Relaxed structures from a DFT study of these cases:
- an O vacancy with added 2 H near the interface of amorphous SiO2 on amorphous InGaZnO4 (model 2)
- an O vacancy near the interface of amorphous SiO2 on amorphous InGaZnO4 (model 2)

They can include metastable forms and reference structures, such as a clean host or a free molecule. Learned potentials proposed many of the starting structures, and made any amorphous part.

A periodic cell (Ga20H2In20O149Si35Zn20, charge +2), relaxed in r2SCAN:
246
Lattice="11 0 0 0 11 0 0 0 26.7144" pbc="T T T"
O 1.355 6.894 0.019
O 6.895 1.276 0.147
In 10.928 9.044 0.125
O 3.574 9.088 0.13
Zn 8.915 1.018 0.242
Zn 10.603 3.342 0.503
O 7.168 3.802 0.549
O 6.684 6.8 0.691
Zn 5.642 10.998 0.726
O 6.657 9.384 0.865
H 10.142 7.685 1.141
O 9.585 10.408 1.118
Ga 2.468 10.549 1.13
Zn 2.754 7.638 1.232
Zn 0.104 6.15 1.494
O 9.414 2.349 1.717
Zn 2.241 2.614 1.651
O 3.962 6.267 1.712
O 4.14 0.075 1.803
O 0.842 4.142 1.84
O 1.448 9.134 1.791
O 9.144 5.497 1.906
O 1.523 0.89 2.127
In 8.118 9.56 2.429
Zn 10.495 0.803 2.513
In 7.914 3.476 2.629
In 5.748 6.71 2.567
O 1.335 6.763 2.949
O 3.28 3.365 3.037
In 2.883 5.377 3.291
O 7.518 7.742 3.35
O 6.56 2.168 3.49
Ga 4.546 10.284 3.469
O 8.864 0.08 3.595
O 6.856 5.178 3.581
Ga 8.628 6.104 3.636
Ga 1.546 8.527 3.63
O 3.492 8.779 3.687
O 6.383 10.277 3.719
In 0.207 3.688 3.791
Zn 4.712 2.48 3.969
Zn 1.9 0.855 4.27
O 0.165 1.725 4.264
O 9.285 4.272 4.297
O 4.51 6.347 4.4
O 3.864 0.667 4.478
Ga 7.299 0.848 4.564
O 0.884 10.021 4.575
O 9.886 7.07 4.668
H 9.454 7.904 5.017
O 1.559 4.745 5.122
Zn 10.052 0.099 5.192
Zn 6.907 8.704 5.164
Ga 5.807 5.208 5.289
Ga 3.734 7.81 5.449
O 4.579 3.752 5.535
O 1.793 7.788 5.504
O 8.682 1.444 5.748
O 8.667 9.245 5.796
O 5.084 9.097 5.905
O 6.654 6.804 6.111
Ga 2.803 3.69 6.156
In 0.308 6.373 6.248
O 6.237 1.012 6.258
O 2.399 1.871 6.258
O 7.105 4.291 6.336
In 9.135 3.385 6.407
Ga 1.119 9.531 6.443
In 4.325 0.157 6.517
O 0.043 0.033 6.9
O 3.969 6.765 7.005
O 9.577 5.398 7.068
O 2.751 9.886 7.199
Zn 6.206 2.815 7.271
Ga 7.774 5.884 7.297
Zn 7.961 0.65 7.444
Ga 0.921 1.556 7.398
O 10.974 3.128 7.421
O 10.948 8.359 7.449
Zn 5.572 7.791 7.494
Ga 9.106 8.876 7.529
O 2.856 4.187 7.907
O 8.085 2.482 8.151
O 1.104 6.12 8.253
O 8.235 7.473 8.34
Ga 3.015 6.038 8.378
O 4.43 0.68 8.57
O 8.444 10.227 8.609
Zn 3.368 2.554 8.861
Zn 0.206 4.461 8.853
O 5.421 3.12 8.987
O 7.223 5.303 9.02
O 5.443 8.838 9.006
O 1.7 1.47 9.061
In 3.542 9.777 9.163
Ga 0.691 7.879 9.254
O 2.604 7.806 9.54
O 4.244 5.849 9.78
Ga 8.748 6.218 9.8
Ga 8.632 2.779 9.863
Ga 5.699 4.702 9.903
O 0.517 9.643 10.008
Zn 9.812 10.594 9.994
O 9.977 1.538 10.105
O 9.518 4.444 10.18
O 10.338 7.139 10.231
In 5.291 1.391 10.433
In 6.941 8.901 10.395
Ga 0.711 1.981 10.503
O 3.698 2.675 10.828
O 1.046 3.834 10.759
O 7.369 2.178 11.097
Ga 3.727 7.116 11.136
O 3.489 10.627 11.052
O 7.89 7.11 11.179
O 6.082 10.665 11.3
O 8.695 9.745 11.446
Ga 2.739 3.94 11.641
O 5.936 4.76 11.728
In 1.57 10.136 11.736
O 5.344 7.918 11.838
Zn 10.574 4.685 11.944
O 0.912 1.123 12.087
O 3.013 5.702 12.205
In 9.665 7.971 12.241
O 2.732 8.284 12.277
In 7.618 0.406 12.446
Zn 6.926 3.406 12.682
O 10.799 6.327 12.832
In 6.713 6.412 12.79
In 4.38 9.682 12.774
Zn 1.484 7.061 13.17
O 0.312 9.087 13.272
O 2.555 3.443 13.398
O 6.177 1.851 13.469
O 8.091 4.756 13.522
O 10.339 3.473 13.586
O 9.02 0.708 13.811
O 8.178 7.608 13.813
O 2.451 10.505 13.786
In 0.941 2.106 13.892
O 5.638 10.486 14.169
In 3.465 5.073 14.259
O 5.276 6.228 14.386
Si 1.148 9.863 14.474
Si 9.178 4.104 14.569
Si 5.617 1.002 14.749
O 0.185 0.08 14.988
O 2.177 6.508 15.054
Si 9.541 10.986 15.129
O 4.152 1.53 15.21
O 8.984 9.501 15.33
O 8.294 3.021 15.39
Si 8.183 8.113 15.355
O 4.033 8.241 15.603
O 1.642 2.481 15.724
O 9.862 5.004 15.748
Si 5.304 7.236 15.698
O 1.441 8.912 15.734
O 6.614 8.136 15.789
O 6.604 1.156 16.035
Si 2.528 7.764 16.04
Si 3.165 2.402 16.13
O 3.881 3.974 16.136
O 9.203 0.8 16.47
Si 7.994 1.863 16.473
O 8.894 7.235 16.487
O 5.086 6.212 16.935
Si 9.402 5.829 17.073
Si 4.65 4.734 17.412
O 2.545 7.491 17.615
O 3.168 1.926 17.66
O 5.917 3.876 17.835
O 8.219 5.078 17.884
O 7.996 2.429 17.979
O 10.558 6.139 18.16
O 0.748 0.743 18.404
Si 7.4 3.829 18.489
O 3.628 4.807 18.634
Si 2.02 1.735 18.776
Si 2.575 7.884 19.185
O 1.391 3.143 19.259
O 9.877 9.724 19.265
O 2.977 9.425 19.441
Si 10.852 0.015 19.559
Si 10.861 6.505 19.715
O 1.136 7.487 19.778
O 2.895 1.049 19.96
O 3.653 7.012 19.999
O 7.365 3.832 20.099
Si 3.788 5.419 20.135
O 9.899 1.086 20.345
O 0.118 5.104 20.509
O 9.701 7.375 20.459
Si 2.554 10.573 20.51
Si 9.304 8.937 20.609
O 0.956 10.492 20.642
Si 1.256 3.954 20.651
O 5.241 5.189 20.727
O 2.649 4.704 21.023
O 7.712 8.972 20.981
Si 6.506 4.427 21.332
Si 9.369 0.54 21.783
O 0.982 2.842 21.802
O 7.749 0.465 21.916
O 9.815 9.934 21.851
O 3.203 10.438 21.959
O 7.392 5.493 22.14
Si 7.244 9.929 22.23
O 5.935 3.243 22.277
O 5.655 9.754 22.322
O 9.999 1.486 22.931
Si 4.42 10.539 22.981
Si 0.431 2.208 23.164
O 4.947 1.023 23.332
O 9.614 4.923 23.387
Si 8.268 5.844 23.436
O 8.887 7.35 23.408
Si 5.341 2.555 23.584
O 7.826 9.649 23.741
O 1.332 1.127 24.007
O 3.949 3.223 24.16
O 0.438 3.392 24.268
O 0.945 5.928 24.339
Si 8.883 8.618 24.408
O 3.891 9.872 24.356
Si 10.764 4.827 24.485
O 6.45 2.735 24.774
O 7.451 5.572 24.783
O 3.169 7.307 24.883
O 10.296 9.177 24.899
Si 2.09 6.236 25.438
O 5.579 8.231 25.402
Si 4.002 8.623 25.354
Si 1.125 1.157 25.619
Si 3.439 3.365 25.677
O 8.196 8.099 25.841
O 2.81 4.829 25.899
O 10.18 4.859 26.036
O 10.679 1.662 26.168
O 2.292 2.266 26.23
O 1.455 10.713 26.273
Si 6.307 2.745 26.383
Si 6.724 8.149 26.506
O 4.696 2.977 26.675
In 8.221 5.549 26.65

A periodic cell (Ga20H2In20O149Si35Zn20, charge +4), relaxed in r2SCAN:
246
Lattice="11 0 0 0 11 0 0 0 26.7144" pbc="T T T"
O 4.761 3.091 0.035
O 1.305 6.996 0.011
H 8.863 9.52 0.092
Zn 8.934 0.965 0.235
O 6.942 1.321 0.207
O 3.505 9.019 0.175
Zn 10.484 3.263 0.479
O 7.285 3.83 0.639
O 6.707 6.854 0.729
O 9.383 10.056 0.736
Zn 5.753 0.104 0.982
O 6.7 9.412 0.977
Ga 2.549 10.501 1.247
Zn 2.948 7.546 1.326
Zn 2.18 2.655 1.545
Zn 0.261 5.99 1.456
O 1.295 9.152 1.748
O 9.35 2.191 1.762
O 0.721 4.054 1.763
O 9.333 6.045 1.804
O 4.101 6.084 1.764
O 4.185 0.056 1.923
O 1.57 0.907 2.144
In 5.826 6.771 2.619
In 8.198 9.544 2.599
Zn 10.636 1.012 2.682
In 7.923 3.418 2.76
O 1.506 6.675 2.847
O 2.949 3.333 3.148
O 3.527 8.69 3.231
O 6.321 2.286 3.386
In 3.059 5.386 3.444
O 7.501 7.816 3.525
O 9.78 10.468 3.51
O 6.981 5.234 3.577
Ga 8.829 6.23 3.642
Ga 1.674 8.397 3.556
Ga 4.617 10.147 3.629
O 6.545 10.52 3.614
In 0.392 3.799 3.829
Zn 4.511 2.532 3.871
H 0.123 10.084 4.029
O 9.385 4.309 4.116
Zn 1.991 0.988 4.189
O 0.289 1.852 4.385
O 1.063 9.971 4.446
O 3.89 0.664 4.482
O 4.598 6.446 4.473
Ga 6.884 1.053 4.633
O 10.059 7.108 4.649
O 8.554 1.66 5.047
O 1.651 4.844 5.199
Ga 5.904 5.226 5.25
Zn 9.686 0.134 5.366
O 4.55 3.864 5.415
Zn 6.898 8.62 5.378
O 4.978 9.271 5.443
O 1.933 7.846 5.468
Ga 3.839 7.803 5.638
Ga 2.857 3.772 6.226
In 0.261 6.445 6.178
O 6.647 6.794 6.177
O 8.285 9.794 6.185
In 9.156 3.271 6.251
O 7.159 4.241 6.29
O 6.145 1.073 6.35
O 2.518 1.921 6.36
Ga 1.155 9.524 6.412
In 4.152 0.338 6.569
O 0.067 0.051 6.726
O 9.623 5.241 6.997
Ga 7.893 5.851 7.188
O 4.01 6.801 7.152
O 2.765 9.887 7.21
O 10.95 3.063 7.328
Ga 0.935 1.541 7.372
Zn 6.287 2.866 7.354
O 10.95 8.436 7.416
Zn 7.608 0.337 7.571
Ga 9.13 8.944 7.62
O 8.124 2.232 8.002
O 2.903 4.233 7.973
O 1.028 6.144 8.19
Zn 5.665 7.087 8.161
O 8.44 7.373 8.21
Ga 2.911 6.079 8.445
O 4.462 0.657 8.624
Zn 10.991 4.509 8.687
Zn 3.345 2.558 8.893
O 6.936 5.575 8.88
O 5.554 8.807 8.927
O 8.37 10.11 8.869
O 1.682 1.476 9.045
O 5.46 3.108 9.02
In 3.652 9.703 9.17
Ga 0.647 7.904 9.277
O 2.552 7.8 9.541
Ga 8.578 2.671 9.771
O 4.278 5.952 9.77
Ga 8.707 6.256 9.775
O 9.355 4.433 9.994
Ga 5.633 4.677 9.951
O 0.456 9.643 10.043
O 9.97 1.527 10.069
O 10.325 7.112 10.249
Zn 9.766 10.604 10.198
In 5.24 1.399 10.529
Ga 0.684 1.998 10.49
In 6.947 8.976 10.456
O 3.7 2.772 10.819
O 0.967 3.85 10.752
O 3.498 10.598 11.045
O 7.344 2.153 11.063
O 7.856 7.133 11.146
Ga 3.72 7.113 11.215
O 6.053 10.679 11.344
O 8.665 9.75 11.614
Ga 2.643 3.941 11.673
O 5.969 4.769 11.726
In 1.573 10.143 11.733
Zn 10.561 4.687 11.939
O 5.333 7.941 11.87
O 0.916 1.137 12.07
O 3 5.688 12.215
In 9.654 7.962 12.285
O 2.715 8.285 12.298
In 7.527 0.377 12.592
Zn 6.992 3.41 12.66
O 10.791 6.322 12.83
In 6.71 6.419 12.807
In 4.351 9.681 12.844
Zn 1.454 7.083 13.233
O 0.321 9.08 13.28
O 2.514 3.442 13.417
O 6.125 1.924 13.469
O 8.118 4.777 13.487
O 10.343 3.5 13.586
O 9.028 0.795 13.817
O 8.171 7.59 13.826
O 2.446 10.516 13.785
In 0.904 2.099 13.91
O 5.69 10.556 14.147
In 3.437 5.064 14.295
O 5.254 6.227 14.378
Si 1.141 9.873 14.482
Si 9.189 4.145 14.573
Si 5.602 1.069 14.769
O 0.171 0.093 14.974
Si 9.523 0.029 15.128
O 2.165 6.523 15.081
O 4.122 1.527 15.228
O 8.927 9.55 15.266
O 8.303 3.069 15.396
Si 8.166 8.14 15.357
O 4.023 8.261 15.57
O 1.62 2.48 15.737
O 9.854 5.072 15.736
Si 5.285 7.24 15.69
O 1.436 8.932 15.744
O 6.595 8.142 15.773
O 6.6 1.23 16.036
Si 2.527 7.79 16.061
Si 3.14 2.406 16.157
O 3.864 3.974 16.155
O 9.191 0.829 16.475
Si 8.001 1.916 16.487
O 8.904 7.304 16.5
O 5.045 6.227 16.926
Si 9.402 5.885 17.077
Si 4.637 4.747 17.428
O 2.57 7.551 17.637
O 3.157 1.94 17.685
O 5.922 3.913 17.842
O 8.214 5.134 17.88
O 8.012 2.485 17.989
O 10.563 6.182 18.161
O 0.753 0.755 18.435
Si 7.406 3.883 18.497
O 3.626 4.817 18.658
Si 2.016 1.755 18.81
Si 2.589 7.914 19.22
O 1.376 3.16 19.287
O 9.876 9.757 19.292
O 2.996 9.447 19.51
Si 10.863 0.035 19.595
Si 10.858 6.538 19.721
O 1.143 7.509 19.794
O 2.895 1.082 19.997
O 3.667 7.026 20.016
O 7.371 3.889 20.109
Si 3.778 5.432 20.159
O 9.916 1.111 20.387
O 0.094 5.133 20.516
O 9.694 7.402 20.468
Si 9.294 8.961 20.621
Si 2.564 10.607 20.559
Si 1.235 3.989 20.664
O 0.964 10.517 20.686
O 5.213 5.169 20.785
O 2.622 4.74 21.043
O 7.701 9.005 21.006
Si 6.505 4.435 21.356
Si 9.382 0.553 21.813
O 0.961 2.898 21.842
O 9.811 9.941 21.879
O 7.761 0.501 21.953
O 3.212 10.514 22.018
O 7.363 5.506 22.195
Si 7.245 9.97 22.248
O 5.994 3.23 22.318
O 5.66 9.814 22.395
O 10.027 1.463 22.987
Si 4.422 10.599 23.046
Si 0.442 2.217 23.183
O 9.581 4.899 23.443
O 8.889 7.338 23.44
O 4.946 1.072 23.461
Si 8.246 5.84 23.48
Si 5.396 2.6 23.647
O 7.856 9.676 23.759
O 1.39 1.162 24.022
O 4.029 3.338 24.22
O 0.418 3.369 24.335
O 0.919 5.923 24.37
Si 8.894 8.624 24.39
O 3.877 9.904 24.411
Si 10.746 4.808 24.519
O 6.508 2.791 24.845
O 7.452 5.638 24.856
O 3.148 7.343 24.889
O 10.35 9.123 24.86
Si 2.073 6.273 25.437
Si 3.998 8.648 25.386
O 5.578 8.283 25.472
Si 1.222 1.21 25.628
Si 3.514 3.467 25.728
O 8.213 8.228 25.889
O 2.808 4.905 25.973
O 10.18 4.843 26.08
O 10.745 1.573 26.237
O 2.353 2.345 26.243
O 1.643 10.782 26.283
Si 6.373 2.808 26.453
Si 6.723 8.215 26.572
In 0.347 9.079 26.591
In 8.253 5.615 26.705

A periodic cell (Ga20H2In20O149Si35Zn20, charge +4), relaxed in r2SCAN:
246
Lattice="11 0 0 0 11 0 0 0 26.7144" pbc="T T T"
O 4.753 3.078 0.03
O 1.299 6.962 0.004
Zn 8.907 0.932 0.208
O 6.939 1.347 0.196
O 3.407 8.973 0.166
Zn 10.441 3.263 0.475
O 7.271 3.867 0.629
O 6.721 6.926 0.758
Zn 5.669 0.162 0.899
O 6.696 9.51 0.852
O 9.496 10.103 0.883
Ga 2.462 10.469 1.264
Zn 2.968 7.511 1.364
Zn 0.258 5.989 1.483
H 10.257 10.256 1.474
Zn 2.159 2.644 1.558
O 1.089 9.212 1.742
O 9.301 2.174 1.766
O 0.677 4.038 1.766
O 4.113 6.035 1.781
O 9.327 6.046 1.799
O 4.119 0.091 1.862
O 1.504 0.908 2.165
In 8.065 9.522 2.482
In 5.829 6.748 2.62
In 7.901 3.441 2.746
Zn 10.607 1.142 2.753
O 1.537 6.727 2.814
O 3.445 8.771 3.107
O 2.892 3.363 3.159
O 6.292 2.331 3.409
In 3.056 5.417 3.489
O 7.494 7.834 3.516
O 9.69 10.463 3.517
O 6.517 10.556 3.547
O 7.001 5.252 3.591
Ga 8.846 6.231 3.635
Ga 1.615 8.461 3.577
Ga 4.58 10.171 3.581
H 10.473 9.89 3.688
In 0.431 3.795 3.847
Zn 4.457 2.536 3.863
O 9.404 4.301 4.104
Zn 1.912 0.82 4.213
O 3.864 0.675 4.462
O 0.273 1.854 4.455
O 4.608 6.495 4.47
O 1.054 9.986 4.526
Ga 6.874 1.065 4.61
O 10.091 7.13 4.605
O 8.561 1.637 5.019
O 1.649 4.858 5.218
Ga 5.9 5.248 5.259
Zn 9.768 0.19 5.429
O 4.526 3.909 5.384
Zn 6.903 8.631 5.369
O 4.972 9.272 5.373
O 1.958 7.799 5.452
Ga 3.837 7.822 5.677
In 9.162 3.279 6.217
Ga 2.86 3.781 6.239
In 0.272 6.473 6.17
O 6.662 6.807 6.173
O 8.307 9.803 6.169
O 6.145 1.069 6.331
O 7.157 4.245 6.285
O 2.534 1.932 6.395
Ga 1.173 9.548 6.383
In 4.145 0.349 6.554
O 0.081 0.066 6.818
O 9.628 5.256 6.957
Ga 7.9 5.856 7.186
O 4.035 6.793 7.163
O 2.807 9.847 7.192
Zn 6.304 2.859 7.348
O 10.95 3.081 7.32
Ga 0.948 1.57 7.407
O 10.968 8.444 7.397
Zn 7.618 0.331 7.549
Ga 9.147 8.948 7.609
O 8.14 2.227 7.979
O 2.909 4.246 7.983
O 1.031 6.155 8.19
Zn 5.676 7.082 8.188
O 8.461 7.375 8.206
Ga 2.916 6.089 8.453
O 4.469 0.661 8.614
Zn 10.979 4.532 8.663
Zn 3.361 2.57 8.898
O 6.942 5.582 8.878
O 5.57 8.817 8.92
O 8.38 10.111 8.858
O 5.476 3.11 9.008
O 1.698 1.503 9.075
In 3.666 9.706 9.166
Ga 0.656 7.913 9.268
O 2.563 7.803 9.541
Ga 8.585 2.676 9.753
O 4.289 5.956 9.776
Ga 8.721 6.266 9.775
O 9.362 4.44 9.964
Ga 5.638 4.673 9.951
O 0.471 9.652 10.034
O 9.977 1.537 10.062
Zn 9.78 10.611 10.181
O 10.338 7.124 10.251
In 5.25 1.399 10.521
Ga 0.682 2.015 10.507
In 6.963 8.984 10.45
O 3.739 2.803 10.822
O 0.977 3.859 10.777
O 3.509 10.606 11.041
O 7.353 2.161 11.052
O 7.865 7.14 11.144
Ga 3.73 7.115 11.22
O 6.064 10.682 11.339
O 8.68 9.76 11.604
Ga 2.658 3.945 11.683
O 5.984 4.775 11.723
In 1.582 10.15 11.729
O 5.343 7.946 11.867
Zn 10.59 4.697 11.96
O 0.918 1.139 12.077
O 3.009 5.693 12.224
In 9.662 7.973 12.284
O 2.724 8.292 12.297
In 7.538 0.385 12.586
Zn 6.997 3.413 12.657
O 10.797 6.336 12.84
In 6.717 6.425 12.807
In 4.36 9.685 12.84
Zn 1.465 7.093 13.239
O 0.33 9.087 13.276
O 2.523 3.442 13.425
O 6.131 1.925 13.465
O 8.123 4.78 13.487
O 10.348 3.502 13.591
O 9.035 0.791 13.818
O 8.176 7.599 13.824
O 2.454 10.522 13.782
In 0.909 2.1 13.916
O 5.695 10.557 14.143
In 3.443 5.066 14.303
O 5.259 6.231 14.379
Si 1.15 9.878 14.48
Si 9.189 4.144 14.575
Si 5.607 1.068 14.766
O 0.178 0.095 14.975
Si 9.531 0.027 15.129
O 2.171 6.527 15.086
O 4.128 1.526 15.232
O 8.939 9.547 15.273
O 8.301 3.065 15.39
Si 8.171 8.14 15.359
O 4.028 8.263 15.579
O 1.622 2.478 15.742
O 9.851 5.066 15.743
Si 5.289 7.242 15.693
O 1.443 8.936 15.742
O 6.599 8.144 15.774
O 6.605 1.223 16.032
Si 2.531 7.794 16.068
Si 3.142 2.402 16.162
O 3.865 3.971 16.157
O 9.197 0.83 16.474
Si 8.003 1.913 16.482
O 8.902 7.297 16.501
O 5.047 6.224 16.926
Si 9.396 5.879 17.082
Si 4.633 4.746 17.43
O 2.565 7.557 17.644
O 3.15 1.933 17.69
O 5.913 3.908 17.848
O 8.207 5.129 17.885
O 8.01 2.481 17.983
O 10.557 6.175 18.164
O 0.74 0.747 18.44
Si 7.399 3.874 18.498
O 3.61 4.818 18.65
Si 2.005 1.746 18.812
Si 2.578 7.91 19.229
O 1.363 3.151 19.288
O 9.863 9.748 19.295
O 2.984 9.442 19.528
Si 10.847 0.029 19.6
Si 10.847 6.532 19.725
O 1.131 7.503 19.799
O 2.882 1.076 20.002
O 3.653 7.017 20.024
O 7.361 3.863 20.108
Si 3.763 5.422 20.155
O 9.893 1.101 20.389
O 0.083 5.126 20.52
O 9.678 7.394 20.467
Si 9.275 8.951 20.623
Si 2.547 10.605 20.571
Si 1.221 3.979 20.666
O 0.947 10.517 20.695
O 5.201 5.15 20.767
O 2.611 4.728 21.042
O 7.681 8.994 21.006
Si 6.484 4.408 21.348
Si 9.358 0.541 21.815
O 0.944 2.889 21.845
O 9.79 9.932 21.88
O 7.738 0.485 21.962
O 3.192 10.517 22.033
O 7.339 5.475 22.188
O 5.955 3.203 22.302
Si 7.223 9.952 22.254
O 5.636 9.794 22.399
O 10.005 1.454 22.987
Si 4.404 10.582 23.06
Si 0.421 2.206 23.184
O 9.565 4.886 23.431
O 8.857 7.319 23.41
O 4.944 1.046 23.488
Si 8.223 5.82 23.469
Si 5.377 2.583 23.645
O 7.827 9.654 23.766
O 1.364 1.15 24.027
O 4.002 3.307 24.219
O 0.395 3.354 24.339
O 0.905 5.902 24.364
Si 8.872 8.595 24.382
O 3.85 9.884 24.422
Si 10.723 4.794 24.513
O 6.494 2.804 24.831
O 7.428 5.6 24.842
O 10.344 9.105 24.785
O 3.131 7.313 24.87
Si 2.066 6.238 25.428
Si 3.964 8.621 25.39
O 5.543 8.265 25.482
Si 1.189 1.197 25.632
Si 3.496 3.437 25.73
O 8.216 8.135 25.853
O 2.796 4.878 25.974
O 10.153 4.84 26.071
O 10.712 1.571 26.239
O 2.332 2.322 26.255
O 1.597 10.764 26.279
Si 6.371 2.835 26.44
Si 6.742 8.244 26.528
In 0.374 8.973 26.47
In 8.244 5.668 26.685

A periodic cell (Ga20H2In20O149Si35Zn20, charge +2), relaxed in r2SCAN:
246
Lattice="11 0 0 0 11 0 0 0 26.7144" pbc="T T T"
O 1.392 6.886 0.02
O 6.893 1.242 0.127
In 10.933 9.046 0.126
O 3.595 9.112 0.114
Zn 8.91 0.983 0.241
Zn 10.578 3.318 0.512
O 7.157 3.77 0.543
O 6.668 6.786 0.709
Zn 5.645 10.975 0.738
O 6.661 9.362 0.897
H 10.165 7.656 1.114
O 9.586 10.381 1.132
Ga 2.471 10.574 1.127
Zn 2.784 7.674 1.207
Zn 0.107 6.104 1.399
O 9.393 2.318 1.709
Zn 2.22 2.625 1.661
O 3.932 6.29 1.747
O 4.141 0.08 1.81
O 1.474 9.136 1.783
O 0.811 4.146 1.854
O 9.13 5.466 1.887
O 1.513 0.896 2.124
Zn 10.485 0.793 2.526
In 8.129 9.529 2.46
In 7.878 3.428 2.628
In 5.738 6.708 2.593
O 3.283 3.391 3.01
O 1.248 6.787 2.979
In 2.846 5.391 3.312
O 7.552 7.709 3.401
O 6.524 2.119 3.471
Ga 4.548 10.292 3.477
O 8.867 0.059 3.606
O 6.824 5.156 3.583
Ga 8.617 6.05 3.624
Ga 1.585 8.584 3.627
O 3.504 8.778 3.679
O 6.381 10.248 3.726
In 0.158 3.696 3.811
H 10.881 6.808 3.827
Zn 4.691 2.485 3.962
Zn 1.892 0.876 4.291
O 0.155 1.729 4.262
O 9.206 4.198 4.278
O 4.492 6.351 4.413
O 3.851 0.668 4.483
O 10.119 6.849 4.477
Ga 7.283 0.825 4.576
O 0.891 10.045 4.582
O 1.549 4.743 5.113
Zn 10.023 0.135 5.219
Zn 6.919 8.71 5.202
Ga 5.782 5.201 5.303
O 4.545 3.757 5.518
O 1.788 7.802 5.506
Ga 3.723 7.81 5.466
O 8.652 1.484 5.726
O 5.053 9.1 5.917
O 8.433 9.599 6.02
O 6.645 6.816 6.108
Ga 2.786 3.693 6.161
O 6.212 1.006 6.258
O 2.373 1.875 6.259
In 0.289 6.387 6.288
In 9.099 3.384 6.43
O 7.06 4.291 6.372
Ga 1.099 9.545 6.448
In 4.306 0.154 6.525
O 0.021 0.048 6.914
O 9.532 5.418 7.002
O 3.965 6.754 7.014
O 2.723 9.9 7.221
Zn 6.223 2.769 7.301
Ga 7.743 5.888 7.306
Zn 7.946 0.538 7.394
Ga 0.901 1.571 7.412
O 10.956 3.149 7.431
O 10.91 8.371 7.441
Zn 5.557 7.803 7.5
Ga 9.076 8.906 7.577
O 2.832 4.192 7.914
O 8.084 2.408 8.154
O 1.087 6.127 8.268
O 8.226 7.468 8.34
Ga 3.006 6.045 8.392
O 4.426 0.685 8.576
O 8.408 10.203 8.752
Zn 3.372 2.561 8.867
Zn 0.234 4.445 8.886
O 5.418 3.123 8.998
O 7.227 5.296 9.034
O 5.438 8.835 9.022
O 1.697 1.489 9.065
In 3.542 9.781 9.175
Ga 0.685 7.893 9.267
O 2.599 7.805 9.537
O 4.238 5.846 9.789
Ga 8.745 6.219 9.812
Ga 8.631 2.762 9.859
Ga 5.697 4.704 9.913
O 0.528 9.654 10.019
O 9.992 1.549 10.131
Zn 9.823 10.61 10.064
O 9.519 4.441 10.175
O 10.328 7.155 10.234
In 7.002 8.954 10.349
In 5.295 1.394 10.442
Ga 0.727 1.985 10.523
O 3.694 2.674 10.837
O 1.054 3.842 10.773
O 7.37 2.181 11.107
Ga 3.739 7.119 11.144
O 3.497 10.637 11.061
O 7.889 7.136 11.177
O 6.093 10.667 11.3
O 8.715 9.758 11.517
Ga 2.75 3.946 11.655
O 5.936 4.771 11.736
O 5.344 7.921 11.849
In 1.582 10.135 11.754
Zn 10.566 4.684 11.949
O 0.927 1.124 12.104
O 3.021 5.707 12.216
In 9.665 7.974 12.265
O 2.734 8.289 12.271
In 7.605 0.408 12.483
Zn 6.94 3.418 12.68
O 10.806 6.329 12.828
In 6.71 6.432 12.786
In 4.401 9.682 12.77
Zn 1.488 7.068 13.172
O 0.327 9.081 13.292
O 2.563 3.449 13.411
O 6.175 1.875 13.481
O 8.102 4.764 13.518
O 10.348 3.482 13.596
O 9.027 0.737 13.826
O 8.182 7.598 13.831
O 2.467 10.5 13.8
In 0.945 2.114 13.905
O 5.662 10.505 14.161
In 3.474 5.082 14.267
O 5.285 6.235 14.397
Si 1.16 9.867 14.489
Si 9.183 4.116 14.573
Si 5.624 1.016 14.757
O 0.193 0.086 14.992
O 2.182 6.519 15.054
Si 9.549 10.998 15.134
O 4.157 1.53 15.224
O 8.985 9.512 15.322
O 8.303 3.035 15.401
Si 8.187 8.122 15.365
O 4.041 8.246 15.616
O 1.647 2.487 15.737
O 9.862 5.025 15.748
Si 5.312 7.242 15.709
O 6.619 8.148 15.801
O 1.451 8.923 15.757
O 6.613 1.167 16.041
Si 2.534 7.769 16.047
Si 3.171 2.409 16.14
O 3.886 3.981 16.144
O 9.211 0.806 16.48
Si 8.004 1.872 16.479
O 8.902 7.256 16.506
O 5.097 6.218 16.946
Si 9.406 5.842 17.078
Si 4.658 4.739 17.419
O 2.55 7.477 17.619
O 3.176 1.935 17.67
O 5.924 3.877 17.838
O 8.222 5.09 17.887
O 8.008 2.438 17.985
O 10.566 6.139 18.165
O 0.75 0.754 18.407
Si 7.408 3.837 18.491
O 3.641 4.812 18.645
Si 2.024 1.743 18.781
Si 2.579 7.885 19.184
O 1.398 3.151 19.268
O 9.879 9.729 19.265
O 2.976 9.43 19.425
Si 10.854 0.021 19.558
Si 10.868 6.509 19.719
O 1.141 7.493 19.782
O 2.897 1.052 19.965
O 3.657 7.021 20.007
O 7.369 3.84 20.101
Si 3.797 5.428 20.143
O 9.901 1.09 20.347
O 0.127 5.111 20.519
O 9.709 7.379 20.462
Si 2.555 10.571 20.501
Si 9.311 8.941 20.609
O 0.958 10.492 20.637
Si 1.264 3.962 20.659
O 5.251 5.207 20.738
O 2.658 4.711 21.032
O 7.721 8.97 20.982
Si 6.511 4.431 21.335
Si 9.371 0.542 21.785
O 0.987 2.851 21.811
O 7.752 0.462 21.922
O 9.82 9.937 21.853
O 3.206 10.419 21.947
O 7.404 5.485 22.15
Si 7.251 9.924 22.231
O 5.93 3.245 22.271
O 5.662 9.743 22.312
O 9.998 1.493 22.931
Si 4.425 10.53 22.963
Si 0.432 2.209 23.166
O 4.948 1.016 23.306
O 9.623 4.921 23.409
Si 8.274 5.837 23.449
O 8.888 7.343 23.423
Si 5.338 2.546 23.572
O 7.825 9.642 23.746
O 1.328 1.121 24.004
O 3.944 3.204 24.154
O 0.444 3.387 24.28
O 0.965 5.92 24.347
O 3.901 9.865 24.339
Si 8.878 8.613 24.421
Si 10.779 4.825 24.5
O 6.449 2.718 24.762
O 7.45 5.56 24.791
O 3.196 7.3 24.884
O 10.29 9.178 24.906
Si 4.021 8.626 25.343
Si 2.121 6.224 25.435
O 5.597 8.235 25.408
Si 1.117 1.152 25.615
Si 3.44 3.343 25.673
O 2.835 4.819 25.9
O 8.197 8.09 25.858
O 10.199 4.865 26.055
O 10.667 1.646 26.163
O 2.279 2.262 26.229
O 1.453 10.708 26.271
Si 6.304 2.712 26.37
Si 6.728 8.138 26.527
O 4.694 2.938 26.665
In 8.203 5.523 26.659
